Relaxed structures: amorphous SiO2/HfO2 with an oxide layer of 75% Ba and 25% Al

Each slab has the added oxide between SiO2 below and HfO2 above. Learned potentials melted, quenched and relaxed it. DFT then relaxed only its middle, for up to 12 steps.

A slab (Al2Ba6Hf24O105Si24), relaxed in r2SCAN:
161
Lattice="10.5 0 0 0 10.5 0 0 0 29" pbc="T T F"
O 8.038 7.598 5.188
O 9.515 9.741 5.211
O 1.297 8.131 5.274
O 1.598 0.231 5.438
O 1.614 5.299 5.391
O 8.597 4.931 5.574
O 2.584 2.646 5.688
O 6.602 9.758 5.667
Si 8.099 9.102 5.818
Si 0.568 9.525 5.771
O 4.185 0.449 6.149
Si 1.216 6.733 6.115
O 0.085 3.268 6.186
Si 1.607 3.85 6.196
Si 8.619 6.443 6.152
Si 2.69 1.112 6.271
Si 9.147 3.828 6.65
O 10.165 6.702 6.554
O 7.977 2.748 6.816
Si 5.559 10.349 6.807
O 2.138 6.81 7.45
O 8.351 9.051 7.43
O 0.426 9.484 7.398
O 7.773 6.522 7.525
O 6.371 1.012 7.554
O 2.039 4.202 7.714
O 2.243 1.185 7.84
O 9.152 0.88 8.015
Si 7.746 1.691 8.011
O 5.19 9.317 8.039
O 9.245 4.48 8.158
Si 9.56 9.828 8.185
Si 2.451 5.575 8.462
Si 8.066 5.465 8.706
O 4.051 5.562 8.708
O 6.657 4.666 8.785
Si 2.559 1.053 9.397
O 4.07 0.552 9.502
O 7.534 2.15 9.569
Si 5.338 5.135 9.642
Si 5.046 9.791 9.598
O 9.677 9.298 9.69
O 1.58 5.589 9.816
O 1.352 0.128 9.913
O 2.451 2.439 10.243
O 8.502 5.846 10.191
O 6.45 10.311 10.242
O 1.417 8.082 10.467
O 4.447 8.636 10.532
O 5.001 3.91 10.623
Si 0.554 9.414 10.556
O 5.634 6.378 10.704
Si 7.093 1.177 10.826
Ba 10.172 3.919 10.855
Si 1.614 6.617 11.107
Si 4.557 7.354 11.499
O 8.501 0.838 11.552
O 3.151 6.579 11.63
Si 2.631 1.994 11.845
O 6.101 1.942 11.856
O 3.159 0.56 12.072
Si 5.205 3.307 12.109
O 0.52 6.126 12.133
O 0.085 9.669 12.07
O 1.102 2.281 12.336
O 3.666 3.036 12.63
Si 9.238 10.376 12.664
Ba 7.681 6.547 12.788
O 5.145 7.624 12.998
O 5.9 4.202 13.231
O 8.312 9.284 13.335
O 9.821 0.968 13.751
Si 0.46 2.165 13.858
O 10.214 3.596 13.918
O 3.021 8.989 13.901
Ba 0.903 7.686 14.337
Si 4.127 7.944 14.39
Ba 3.842 0.671 14.588
O 3.293 6.644 14.757
O 1.612 1.945 14.914
O 7.891 4.635 14.908
Al 6.264 4.045 15.043
Ba 2.77 4.357 15.316
Al 9.444 4.114 15.428
O 5.092 8.743 15.507
Ba 8.21 0.154 15.657
O 5.679 2.454 15.68
O 5.342 5.287 15.844
O 10.268 9.18 15.946
O 10.422 5.476 16.03
O 9.517 2.674 16.476
O 4.126 0.378 17.405
O 3.973 3.807 17.574
O 4.118 7.312 17.608
O 1.525 7.407 17.614
Hf 5.21 9.02 17.564
O 6.621 0.334 17.684
O 1.455 0.471 17.697
Hf 5.297 2.143 17.738
O 6.643 7.393 17.688
O 6.589 3.84 17.778
Hf 5.3 5.604 17.773
Hf 0.341 9.177 17.759
O 1.18 3.89 17.863
Hf 0.139 2.038 18.008
Hf 0.22 5.858 17.962
O 9.418 0.11 18.167
O 9.598 7.72 18.474
O 8.996 5.347 18.831
Hf 2.85 0.368 19.194
Hf 2.736 3.842 19.237
Hf 7.846 7.248 19.244
Hf 2.84 7.379 19.228
Hf 7.826 0.484 19.289
O 9.104 2.31 19.298
Hf 7.804 3.844 19.313
O 4.04 9.144 19.297
O 3.921 2.095 19.359
O 3.882 5.57 19.382
O 1.401 2.096 19.739
O 6.562 2.083 19.688
O 6.609 5.621 19.729
O 1.375 5.705 19.71
O 1.481 9.138 19.69
O 7.012 9.115 19.71
O 2.59 0.373 21.381
O 7.84 0.372 21.385
O 2.587 3.873 21.383
O 7.84 3.872 21.387
O 2.59 7.372 21.38
O 7.842 7.371 21.385
O 0.061 0.372 21.573
O 5.312 0.373 21.577
O 0.06 3.873 21.578
O 5.31 3.87 21.577
O 0.061 7.373 21.577
O 5.314 7.371 21.576
Hf 1.176 2.124 21.864
Hf 6.427 2.123 21.869
Hf 1.175 5.624 21.864
Hf 6.427 5.62 21.868
Hf 1.177 9.123 21.862
Hf 6.428 9.122 21.867
Hf 3.84 0.371 22.967
Hf 9.093 0.371 22.968
Hf 3.839 3.87 22.968
Hf 9.09 3.872 22.971
Hf 3.84 7.371 22.964
Hf 9.091 7.372 22.97
O 2.545 2.124 23.339
O 7.796 2.124 23.344
O 2.544 5.627 23.338
O 7.794 5.623 23.343
O 2.546 9.125 23.337
O 7.796 9.125 23.342
O 4.987 2.121 23.394
O 10.238 2.12 23.391
O 4.985 5.62 23.39
O 10.237 5.623 23.392
O 4.987 9.12 23.39
O 10.238 9.122 23.39

A slab (Al2Ba6Hf24O105Si24), relaxed in r2SCAN:
161
Lattice="10.5 0 0 0 10.5 0 0 0 29" pbc="T T F"
O 3.55 8.438 5.02
O 6.117 7.909 5.082
O 0.806 8.001 5.214
O 8.722 7.001 5.253
O 2.307 5.9 5.461
Si 2.321 7.546 5.642
O 5.354 0.035 5.679
O 6.654 5.325 5.722
Si 4.986 8.916 5.707
Si 7.18 6.887 5.812
O 6.625 2.439 6.084
Si 10.06 7.42 6.118
O 7.717 10.283 6.548
Si 6.469 0.862 6.604
O 0.992 3.598 6.655
Si 6.401 3.985 6.665
Si 1.484 5.181 6.71
O 0.138 6.085 6.879
O 4.889 4.062 7.234
O 9.618 8.591 7.17
O 7.299 7.582 7.298
O 2.421 7.739 7.257
O 4.834 8.659 7.313
Si 8.091 9.01 7.535
O 7.447 4.266 7.864
O 2.571 5.163 7.935
Si 1.266 2.675 7.99
O 0.709 1.144 8.102
Si 3.432 8.661 8.107
O 2.777 10.134 8.1
O 6.251 1.048 8.229
O 2.889 2.609 8.181
Si 3.678 4.028 8.301
Si 1.523 0.071 9.001
O 7.81 9.501 9.03
O 0.783 3.598 9.23
O 0.555 9.315 9.35
Si 6.886 0.247 9.519
Si 7.4 4.337 9.522
O 3.431 8.018 9.579
O 4.1 4.42 9.794
O 8.864 3.769 9.911
O 7.45 5.952 9.907
O 6.403 3.413 10.313
O 2.074 0.727 10.405
O 5.656 10.187 10.428
O 7.957 1.012 10.522
Si 10.306 3.762 10.494
Si 0.073 8.719 10.779
O 9.407 7.6 10.877
O 10.457 2.049 11.017
Si 2.994 7.632 11.085
Si 7.925 6.814 11.195
Si 3.54 4.513 11.309
O 2.498 3.203 11.365
O 2.914 6.051 11.403
Si 1.633 1.865 11.469
O 6.775 7.982 11.461
O 1.478 8.195 11.482
Si 9.22 0.943 11.553
O 10.011 10.027 11.589
Si 5.666 9.159 11.741
O 0.137 4.571 11.786
O 4.205 8.342 11.945
Ba 6.047 2.25 12.487
O 8.046 5.94 12.522
O 4.508 4.348 12.554
O 8.818 1.421 13.009
O 1.515 1.45 12.986
O 5.957 10.02 13.027
Ba 9.286 3.841 13.856
Ba 5.604 6.471 13.893
Ba 10.023 7.191 13.95
Hf 0.595 0.497 14.541
O 9.964 9.518 14.615
O 7.835 7.505 14.918
O 7.228 2.802 15.16
O 2.377 0.029 15.269
Ba 7.414 10.19 15.274
Ba 2.365 3.589 15.635
O 0.224 5.212 15.728
O 10.461 1.817 15.808
O 4.179 5.196 15.838
O 6.828 5.253 16.16
O 4.441 1.439 16.4
Si 7.336 3.714 16.446
O 5.856 8.265 16.402
Al 7.285 7.062 16.497
Si 3.118 0.515 16.594
O 8.723 3.748 17.308
O 2.136 1.476 17.513
Hf 5.002 5.205 17.537
O 8.764 6.822 17.528
O 8.702 0.27 17.583
Hf 10.223 5.312 17.624
O 3.488 9.81 17.618
O 6.363 3.344 17.756
Hf 10.373 1.46 17.877
O 0.757 3.536 18.063
O 6.355 6.742 18.15
O 0.816 7.042 18.142
O 0.671 10.062 18.084
O 3.837 6.68 18.241
O 6.061 10.457 18.192
O 3.865 3.683 18.305
Hf 5.13 8.529 18.302
Hf 5.106 1.768 18.373
Al 10.471 8.552 18.629
Hf 7.781 10.492 19.335
Hf 2.252 3.194 19.429
O 8.932 8.67 19.427
Hf 2.386 10.342 19.419
O 9.02 1.827 19.463
Hf 7.886 3.518 19.52
O 9.109 5.159 19.537
Hf 7.821 6.824 19.509
Hf 2.38 6.999 19.528
O 3.684 1.454 19.676
O 3.622 8.698 19.773
O 1.117 1.537 19.922
O 6.507 1.787 19.911
O 1.689 5.115 19.945
O 6.477 8.59 19.912
O 6.534 5.053 19.987
O 1.13 8.633 20.022
O 2.413 3.382 21.612
O 7.662 3.379 21.61
O 2.414 6.871 21.61
O 7.662 6.876 21.61
O 2.416 10.371 21.606
O 7.668 10.373 21.61
O 5.133 3.376 21.804
O 10.383 3.374 21.801
O 5.135 6.874 21.807
O 10.384 6.873 21.801
O 5.139 10.373 21.799
O 10.388 10.374 21.809
Hf 1 1.626 22.091
Hf 6.251 1.626 22.087
Hf 1.003 5.125 22.093
Hf 6.252 5.125 22.093
Hf 1.003 8.623 22.088
Hf 6.255 8.623 22.092
Hf 3.665 3.374 23.197
Hf 8.914 3.374 23.195
Hf 3.665 6.872 23.198
Hf 8.916 6.873 23.196
Hf 3.668 10.372 23.19
Hf 8.915 10.373 23.198
O 2.368 1.627 23.562
O 4.81 1.621 23.612
O 7.616 1.628 23.563
O 10.059 1.626 23.62
O 2.369 5.131 23.571
O 4.814 5.121 23.622
O 7.62 5.131 23.568
O 10.063 5.122 23.619
O 2.372 8.625 23.561
O 4.815 8.626 23.619
O 7.622 8.626 23.567
O 10.065 8.622 23.618

A slab (Al2Ba6Hf24O105Si24), relaxed in r2SCAN:
161
Lattice="10.5 0 0 0 10.5 0 0 0 29" pbc="T T F"
O 10.174 3.996 5.057
O 0.719 6.55 5.125
O 10.313 9.225 5.218
O 9.475 1.37 5.449
O 7.575 3.194 5.359
O 2.319 4.42 5.436
O 6.128 1.006 5.535
O 4.923 3.544 5.71
Si 0.816 5 5.69
Si 9.132 2.937 5.766
Si 0.765 8.012 5.829
O 2.261 8.677 5.889
Si 6.217 2.586 6.036
O 4.152 6.164 5.978
Si 10.264 0.127 6.102
O 5.412 8.695 6.112
Si 3.755 4.588 6.209
O 3.888 0.28 6.289
O 1.303 0.606 6.318
Si 5.433 10.312 6.43
Si 2.505 10.096 6.691
Si 4.936 7.294 6.854
O 0.504 5.069 7.288
O 6.242 6.45 7.302
O 9.269 3.171 7.37
O 0.287 7.834 7.373
O 9.679 10.195 7.565
O 6.409 2.52 7.662
O 8.171 8.088 7.723
O 3.454 4.271 7.772
O 6.099 10.469 7.912
Si 9.619 8.668 8.123
Si 9.75 4.507 8.155
O 4.032 7.667 8.159
O 8.523 5.543 8.281
Si 7.463 6.754 8.294
O 2.544 9.824 8.283
Si 6.594 1.3 8.723
Si 3.335 8.721 9.155
Si 3.217 4.146 9.352
O 8.033 1.011 9.468
O 10.058 4.239 9.703
O 9.873 8.422 9.662
O 6.934 6.968 9.796
O 1.91 3.31 9.852
O 4.491 3.437 9.992
O 2.175 8.028 10.042
O 5.722 1.358 10.067
O 3.203 5.544 10.174
O 4.32 9.414 10.237
Si 0.626 3.736 10.801
O 7.139 9.374 10.801
Si 7.966 0.281 10.948
Si 4.791 2.251 11.005
Si 6.992 7.766 11.232
Si 9.644 8.618 11.223
O 3.577 1.242 11.382
O 9.453 10.214 11.444
Si 2.054 8.219 11.617
O 1.171 5.049 11.684
Si 2.745 5.502 11.728
Si 4.069 10.193 11.658
O 8.569 7.578 11.822
O 10.493 2.776 11.864
O 0.506 8.236 12
O 7.512 1.219 12.151
O 2.645 9.578 12.209
O 5.946 7.245 12.254
O 5.352 2.831 12.406
O 2.739 6.986 12.376
O 5.205 10.079 12.732
O 3.54 4.608 12.773
Ba 8.018 3.647 13.245
Ba 0.785 0.903 13.421
Si 4.487 3.567 13.646
Hf 6.786 0.255 13.901
Ba 0.312 6.557 14.026
O 3.452 2.588 14.404
O 5.617 4.305 14.492
O 8.481 1.151 14.743
O 0.003 9.111 14.732
Ba 5.173 7.065 14.759
O 7.415 9.182 14.838
O 8.871 5.35 15.013
O 5.575 1.117 15.125
O 2.753 0.059 15.297
O 2.175 7.33 15.5
Al 3.909 1.323 15.606
Hf 8.917 10.02 16.023
Hf 1.507 9.264 16.086
O 6.833 6.71 16.623
O 0.241 0.224 16.695
Ba 6.589 2.934 16.771
Hf 8.743 6.101 16.827
Al 2.146 6.591 17.135
O 9.322 8.186 17.196
O 4.033 1.758 17.321
O 3.623 5.636 17.32
O 0.542 5.752 17.37
O 7.947 0.508 17.548
O 8.573 4.324 17.695
O 1.798 8.27 17.851
O 4.575 8.444 17.907
Hf 6.143 7.251 18.436
Ba 0.513 1.613 18.715
O 6.019 5.066 18.749
O 8.084 6.502 18.989
O 2.202 3.735 19.088
O 7.23 8.889 19.115
Hf 3.941 4.991 19.221
Hf 3.954 1.419 19.289
O 7.326 2.507 19.316
Hf 0.788 5.137 19.304
Hf 9.15 8.293 19.251
Hf 3.212 8.428 19.316
O 2.365 6.428 19.444
O 2.62 10.415 19.373
Hf 7.511 0.518 19.466
Hf 7.859 4.432 19.549
O 5.405 0.194 19.782
O 9.508 10.256 19.814
O 4.675 3.187 19.948
O 9.944 3.686 19.905
O 10.318 6.841 19.996
O 4.761 6.898 19.954
O 3.483 1.548 21.547
O 3.482 8.537 21.549
O 8.734 1.55 21.552
O 3.475 5.034 21.55
O 8.725 5.034 21.552
O 8.734 8.537 21.55
O 0.758 1.539 21.742
O 6.009 1.543 21.745
O 0.751 5.036 21.747
O 0.758 8.534 21.739
O 6.004 8.539 21.746
O 6.001 5.042 21.751
Hf 4.888 3.29 22.037
Hf 10.134 3.286 22.038
Hf 4.888 6.789 22.038
Hf 10.139 6.785 22.035
Hf 4.893 10.292 22.034
Hf 10.145 10.286 22.032
Hf 2.225 1.539 23.13
Hf 7.476 1.542 23.135
Hf 2.22 5.034 23.134
Hf 7.471 5.039 23.138
Hf 2.224 8.534 23.13
Hf 7.474 8.539 23.132
O 3.512 3.288 23.508
O 8.761 3.29 23.513
O 3.512 6.787 23.505
O 8.764 6.787 23.503
O 3.516 10.291 23.498
O 8.767 10.291 23.499
O 1.07 3.286 23.564
O 6.32 3.29 23.566
O 1.073 6.787 23.562
O 6.323 6.794 23.567
O 1.077 10.284 23.557
O 6.327 10.29 23.56

A slab (Al2Ba6Hf24O105Si24), relaxed in r2SCAN:
161
Lattice="10.5 0 0 0 10.5 0 0 0 30" pbc="T T F"
O 3.506 0.895 5.477
O 6.03 0.002 5.604
O 0.724 1.404 5.627
O 8.492 1.073 5.705
O 3.828 8.836 5.916
Si 4.524 10.298 6.14
Si 2.151 1.126 6.36
Si 7.138 0.727 6.55
Si 9.848 1.529 6.484
O 7.426 4.479 6.533
O 1.508 7.546 6.477
O 4.62 3.964 6.589
O 1.972 4.996 6.686
O 9.909 5.659 6.767
O 9.697 3.078 6.891
Si 2.565 8.672 6.96
O 6.497 2.115 7.12
O 1.912 10.171 7.082
Si 6.124 3.7 7.192
Si 8.919 4.444 7.239
Si 0.924 6.165 7.151
O 2.488 2.455 7.256
Si 3.104 3.962 7.256
O 7.571 10.186 7.733
O 4.598 0.019 7.778
O 9.974 0.565 7.798
O 3.237 8.404 8.435
Si 8.942 10.105 8.616
O 6.092 4.233 8.735
O 3.309 4.565 8.722
O 0.801 6.593 8.72
O 8.658 4.427 8.858
O 9.435 8.549 8.85
Si 4.135 9.627 9.063
O 5.489 8.782 9.554
Si 7.252 4.845 9.663
Si 10.469 7.582 9.736
O 2.501 2.223 9.82
O 6.966 6.446 9.793
O 8.604 0.26 10.083
Si 3.422 5.179 10.206
O 4.364 6.514 10.203
Si 5.712 7.375 10.312
Ba 0.498 3.487 10.4
O 3.56 10.306 10.355
O 0.869 8.598 10.647
O 9.702 6.567 10.745
O 2.021 5.571 10.832
Si 2.848 1.162 10.892
O 7.274 4.083 11.068
O 4.164 4.202 11.283
O 1.43 0.59 11.534
Si 8.548 0.466 11.707
O 5.935 7.707 11.896
Si 0.809 9.64 11.918
O 8.77 2.075 11.961
O 3.801 1.707 12.124
Si 9.622 6.131 12.332
O 9.744 10.002 12.284
Si 3.427 3.311 12.433
Si 8.1 3.531 12.366
O 9.419 4.509 12.384
O 7.223 0.045 12.523
O 1.838 3.281 12.583
Ba 2.807 6.805 12.926
O 8.239 6.788 12.866
O 0.301 6.614 13.247
Si 6.753 7.268 13.219
O 1.545 9.138 13.239
O 7.238 3.585 13.687
O 4.023 3.796 13.852
O 5.924 6.149 14.02
Si 6.988 10.234 14.145
O 6.983 8.54 14.221
Ba 2.166 1.171 14.326
O 5.622 0.21 14.775
O 8.382 0.125 14.921
Al 6.556 4.677 14.877
Ba 10.004 8.349 14.94
Al 3.624 4.296 15.473
O 3.196 6.059 15.603
O 0.544 0.14 16.036
O 7.734 5.462 15.964
O 2.359 3.193 16.08
O 5.289 4.209 16.081
O 8.486 2.829 16.486
Ba 5.706 7.371 16.52
Hf 9.161 1.023 16.64
O 1.772 8.105 16.7
Ba 5.228 1.49 16.944
Si 2.405 6.609 16.951
O 1.307 5.515 17.302
O 7.526 0.419 17.549
Hf 8.026 4.428 17.64
Hf 1.406 3.573 17.83
Hf 1.343 9.818 17.764
O 3.07 0.299 17.963
O 3.54 6.697 18.142
O 9.834 9.545 18.097
O 0.138 1.807 18.158
O 9.903 4.401 18.317
O 6.473 5.73 18.381
O 6.566 3.178 18.535
O 3.23 3.753 18.534
O 6.701 8.34 18.586
Hf 8.119 9.677 19.037
Hf 4.949 4.548 19.062
O 2.18 8.879 19.511
O 5.281 0.866 19.715
O 8.491 6.089 19.888
Hf 3.449 0.004 20.008
O 8.44 0.865 20.106
Hf 6.805 7.043 20.107
Hf 3.145 7.204 20.143
Hf 10.345 1.759 20.236
Hf 10.236 5.261 20.157
O 1.542 0.8 20.271
Hf 6.755 2.12 20.255
O 0.9 3.514 20.342
O 4.886 6.144 20.342
O 1.334 6.404 20.266
O 8.532 3.345 20.63
O 5.158 3.423 20.649
O 4.538 8.786 20.585
O 8.182 8.558 20.673
O 3.123 5.003 22.217
O 6.628 5.002 22.213
O 10.138 5.002 22.217
O 3.132 10.251 22.225
O 6.635 10.252 22.226
O 10.137 10.253 22.221
O 3.135 2.475 22.418
O 6.639 2.477 22.415
O 10.137 2.476 22.419
O 3.131 7.726 22.418
O 6.632 7.726 22.409
O 10.131 7.727 22.412
Hf 1.385 3.593 22.705
Hf 4.885 3.592 22.699
Hf 8.388 3.591 22.702
Hf 1.381 8.844 22.706
Hf 4.882 8.844 22.709
Hf 8.383 8.844 22.705
Hf 3.136 1.006 23.808
Hf 6.638 1.009 23.808
Hf 10.137 1.004 23.809
Hf 3.128 6.254 23.802
Hf 6.63 6.256 23.798
Hf 10.131 6.258 23.802
O 1.388 2.155 24.235
O 4.889 2.156 24.228
O 8.386 2.156 24.235
O 1.382 4.964 24.179
O 4.878 4.963 24.168
O 8.382 4.965 24.169
O 1.377 7.406 24.232
O 4.883 7.403 24.23
O 8.378 7.406 24.229
O 1.384 10.213 24.18
O 4.885 10.213 24.182
O 8.39 10.213 24.178

A slab (Al2Ba6Hf24O105Si24), relaxed in r2SCAN:
161
Lattice="10.5 0 0 0 10.5 0 0 0 29" pbc="T T F"
O 3.889 1.062 5.244
O 4.682 3.587 5.16
O 5.248 6.187 5.237
O 7.399 4.626 5.272
O 4.439 8.883 5.334
O 2.062 2.992 5.597
O 0.279 1.008 5.676
Si 5.783 4.693 5.655
O 9.86 3.636 5.848
Si 3.622 2.554 5.883
O 8.658 9.953 5.933
O 9.553 6.292 6.006
Si 5.192 7.603 6.032
Si 4.602 10.347 6.041
O 6.201 0.14 6.209
Si 0.587 2.57 6.168
Si 8.778 4.847 6.172
O 6.732 8.081 6.309
O 0.325 8.695 6.443
Si 10.162 10.208 6.474
Si 7.301 9.563 6.711
Si 10.303 7.266 7.097
O 5.727 4.439 7.248
O 4.367 7.405 7.402
O 3.867 2.398 7.503
O 4.069 10.345 7.586
O 8.222 4.952 7.719
O 1.017 6.368 7.713
O 0.714 2.523 7.784
O 10.142 0.188 8.028
O 9.318 7.638 8.341
O 7.586 9.566 8.314
Si 6.739 4.906 8.405
Si 4.22 1.172 8.528
Si 10.347 1.604 8.795
Si 4.479 6.776 8.876
O 5.843 1.404 9.005
O 8.713 2.039 9.008
O 3.233 5.737 8.975
O 6.005 6.198 9.009
Si 1.62 5.907 9.148
Si 8.568 8.654 9.386
Si 7.19 2.243 9.622
O 6.843 3.813 9.575
O 1.063 4.447 9.649
O 3.241 1.063 9.758
O 0.534 1.205 10.155
O 4.344 7.673 10.248
O 1.182 6.978 10.28
O 9.537 9.609 10.371
O 7.64 7.97 10.472
Ba 5.933 9.846 10.996
O 4.386 2.994 11.145
Si 0.031 0.065 11.209
O 7.223 1.803 11.178
Si 3.264 1.897 11.163
Si 1.011 3.966 11.202
O 1.905 2.657 11.548
O 9.983 3.515 11.566
Si 1.238 6.778 11.937
Si 4.248 7.163 11.887
O 1.328 9.84 11.869
O 1.558 5.157 12.11
O 4.728 5.637 12.06
O 3.582 0.654 12.185
O 2.705 7.404 12.341
O 9.861 0.949 12.414
Al 4.48 4.001 12.579
Ba 7.775 6.512 12.672
O 10.405 7.131 12.702
O 5.295 8.099 12.665
Si 6.957 2.049 12.806
Si 9.84 2.55 12.887
Si 2.397 10.377 12.999
O 6.041 3.348 13.114
O 6.587 0.589 13.34
O 8.343 2.619 13.477
O 1.661 0.954 13.949
O 0.288 3.14 14.022
O 3.471 3.667 13.994
O 3.017 9.418 14.147
Hf 1.992 2.847 15.094
Ba 5.463 9.307 15.067
Ba 8.918 0.158 15.203
O 6.984 6.947 15.241
O 0.411 9.056 15.494
Ba 5.614 3.67 15.695
Hf 1.846 10.237 15.692
O 3.362 1.48 16.043
O 7.082 1.661 16.162
O 0.665 1.332 16.251
Ba 0.214 6.719 16.32
O 1.768 4.039 16.633
O 8.393 8.61 17.065
Hf 7.121 7.005 17.198
O 8.605 5.631 17.492
O 5.168 7.875 17.472
O 5.478 5.436 17.685
O 2.293 10.027 17.663
O 5.461 10.496 17.701
O 2.392 6.282 17.76
O 9.022 0.582 17.956
Hf 3.735 1.163 18.03
Hf 7.062 1.372 18.062
Hf 0.405 1.465 18.225
O 5.159 2.563 18.238
Al 4.057 6.583 18.255
O 10.309 3.264 18.483
O 2.269 2.374 18.711
Hf 1.851 4.483 18.691
O 0.153 8.178 18.832
O 7.514 3.133 18.905
Hf 8.888 9.218 18.981
Hf 8.966 4.609 19.164
O 7.207 8.041 19.193
Hf 5.465 9.105 19.227
Hf 5.696 4.217 19.284
Hf 1.915 8.925 19.352
O 3.714 7.902 19.482
O 3.772 5.1 19.569
O 3.762 0.015 19.731
O 7.162 0.038 19.693
O 0.442 0.08 19.705
O 0.308 5.42 19.651
O 7.194 5.453 19.799
O 2.004 9.373 21.349
O 1.994 4.123 21.353
O 5.493 4.122 21.353
O 8.989 4.124 21.356
O 5.505 9.372 21.354
O 8.999 9.375 21.35
O 1.997 1.402 21.543
O 8.997 1.405 21.547
O 1.998 6.651 21.547
O 5.5 6.652 21.549
O 8.999 6.652 21.548
O 5.498 1.401 21.55
Hf 0.247 0.289 21.829
Hf 3.747 0.288 21.833
Hf 7.248 0.288 21.836
Hf 0.247 5.538 21.836
Hf 3.748 5.538 21.834
Hf 7.247 5.537 21.837
Hf 1.994 2.874 22.936
Hf 5.494 2.876 22.939
Hf 8.994 2.874 22.94
Hf 2.001 8.126 22.935
Hf 5.502 8.125 22.94
Hf 9.001 8.125 22.937
O 0.24 4.17 23.31
O 3.743 4.173 23.311
O 7.238 4.17 23.314
O 0.25 9.421 23.302
O 3.752 9.424 23.311
O 7.253 9.421 23.312
O 0.246 1.727 23.36
O 3.742 1.73 23.359
O 7.246 1.728 23.364
O 0.251 6.979 23.363
O 3.75 6.982 23.359
O 7.252 6.978 23.364

A slab (Al2Ba6Hf24O105Si24), relaxed in r2SCAN:
161
Lattice="10.5 0 0 0 10.5 0 0 0 30" pbc="T T F"
O 6.951 3.549 5.497
O 6.337 0.711 5.567
O 8.089 6.135 5.823
O 4.456 2.57 5.868
O 9.718 8.455 5.88
Si 6.037 2.273 6.009
O 7.079 8.586 6.049
O 1.895 8.942 6.031
O 0.237 0.528 6.174
Si 8.378 7.651 6.415
O 2.039 2.406 6.504
Si 7.242 4.876 6.47
Si 0.393 9.435 6.473
O 4.548 9.423 6.539
Si 6.135 9.835 6.488
O 3.613 6.975 6.559
O 5.799 5.492 6.863
Si 3.227 8.515 6.886
O 9.952 2.892 6.995
Si 0.662 1.818 7.08
Si 3.451 2.865 7.123
O 3.433 4.455 7.405
Si 4.321 5.8 7.429
O 6.229 2.314 7.606
O 8.01 4.345 7.814
O 8.595 7.397 8.002
O 6.647 10.227 7.986
O 0.296 9.447 8.086
Si 8.977 3.139 8.278
O 3.767 2.085 8.541
O 2.76 8.645 8.46
Si 6.831 1.205 8.607
O 0.946 1.65 8.691
O 8.358 1.677 8.709
O 4.397 6.359 8.926
Si 1.286 8.733 9.148
O 0.512 7.299 9.324
Si 9.336 7.457 9.462
O 9.819 3.452 9.642
O 5.915 1.245 9.943
Si 0.759 2.718 9.916
Si 4.328 1.75 10.027
O 1.789 3.968 10.085
O 9.149 8.915 10.177
O 8.58 6.377 10.413
Si 4.294 6.539 10.504
O 1.377 9.546 10.548
O 3.343 0.678 10.688
O 2.712 6.455 10.861
O 4.884 7.983 10.902
O 4.542 2.945 11.051
O 0.927 1.734 11.194
Si 1.9 5.092 11.292
Si 1.88 0.383 11.368
O 4.992 5.365 11.355
O 7.088 9.403 11.585
Si 8.723 9.206 11.735
O 0.576 5.576 11.965
Si 8.24 6.366 12.046
Si 5.972 8.331 12.06
Si 4.444 4.087 12.224
Ba 7.242 2.196 12.343
O 6.746 6.962 12.404
O 2.841 4.376 12.467
O 9.097 7.762 12.533
O 9.357 10.405 12.533
O 8.4 4.94 12.71
O 1.944 0.03 12.908
Ba 1.267 7.832 13.242
O 5.133 8.98 13.279
O 5.292 3.629 13.466
Ba 10.487 4.232 13.963
O 6.848 0.45 14.095
O 4.228 0.789 14.287
Si 5.441 10.23 14.31
Hf 2.297 0.498 14.958
Ba 9.354 10.033 15.227
O 0.84 1.831 15.344
O 1.503 9.317 15.316
O 0.441 6.57 15.419
O 5.383 9.477 15.787
Ba 4.914 2.773 16.116
O 10.195 4.107 16.5
O 2.535 3.921 16.628
O 7.729 8.398 16.595
Al 1.036 3.01 16.663
O 3.114 0.687 16.798
Si 6.626 9.561 16.823
O 7.289 0.543 16.908
Al 0.004 5.779 16.889
Ba 2.75 7.971 17.32
O 9.18 6.146 18.073
O 1.233 5.923 18.226
O 4.056 5.888 18.245
O 6.111 9.212 18.323
O 1.185 2.475 18.356
O 6.554 2.829 18.443
O 1.358 9.804 18.532
O 3.825 2.674 18.585
O 9.061 2.67 18.562
O 6.726 6.08 18.581
O 8.927 9.695 18.614
Hf 2.566 0.948 18.726
Hf 2.792 4.46 18.664
Hf 7.953 7.787 18.668
Hf 7.988 1.019 18.863
Hf 7.953 4.413 18.906
O 4.19 0.608 19.885
Hf 5.211 6.162 19.947
Hf 5.273 2.66 20.018
Hf 0.225 6.214 20.032
O 4.143 7.908 19.975
Hf 0.052 9.581 20.018
Hf 0.032 2.66 20.074
O 9.414 7.769 20.076
O 9.45 4.517 20.23
Hf 5.271 9.45 20.161
O 9.477 0.915 20.311
O 4.21 4.416 20.304
O 6.69 0.893 20.407
O 1.499 4.375 20.394
O 1.486 1.028 20.517
O 6.746 4.316 20.51
O 1.36 7.856 20.515
O 6.759 7.916 20.46
O 0.325 2.64 22.143
O 0.325 6.141 22.145
O 0.326 9.639 22.145
O 5.575 9.639 22.15
O 5.574 2.64 22.15
O 5.574 6.14 22.151
O 2.852 2.635 22.345
O 8.1 2.635 22.346
O 2.852 6.135 22.344
O 8.101 6.136 22.345
O 2.853 9.635 22.342
O 8.103 9.634 22.346
Hf 1.74 0.885 22.629
Hf 6.989 0.884 22.634
Hf 1.74 4.385 22.628
Hf 6.988 4.385 22.634
Hf 1.739 7.885 22.628
Hf 6.989 7.885 22.634
Hf 4.325 2.634 23.735
Hf 9.577 2.635 23.729
Hf 4.324 6.134 23.734
Hf 9.576 6.135 23.73
Hf 4.324 9.633 23.733
Hf 9.577 9.633 23.732
O 0.372 0.889 24.102
O 5.62 0.887 24.107
O 0.372 4.386 24.1
O 5.621 4.387 24.108
O 0.373 7.888 24.102
O 5.62 7.888 24.108
O 3.18 0.885 24.157
O 8.432 0.884 24.157
O 3.179 4.386 24.156
O 8.432 4.385 24.156
O 3.179 7.885 24.155
O 8.431 7.884 24.159
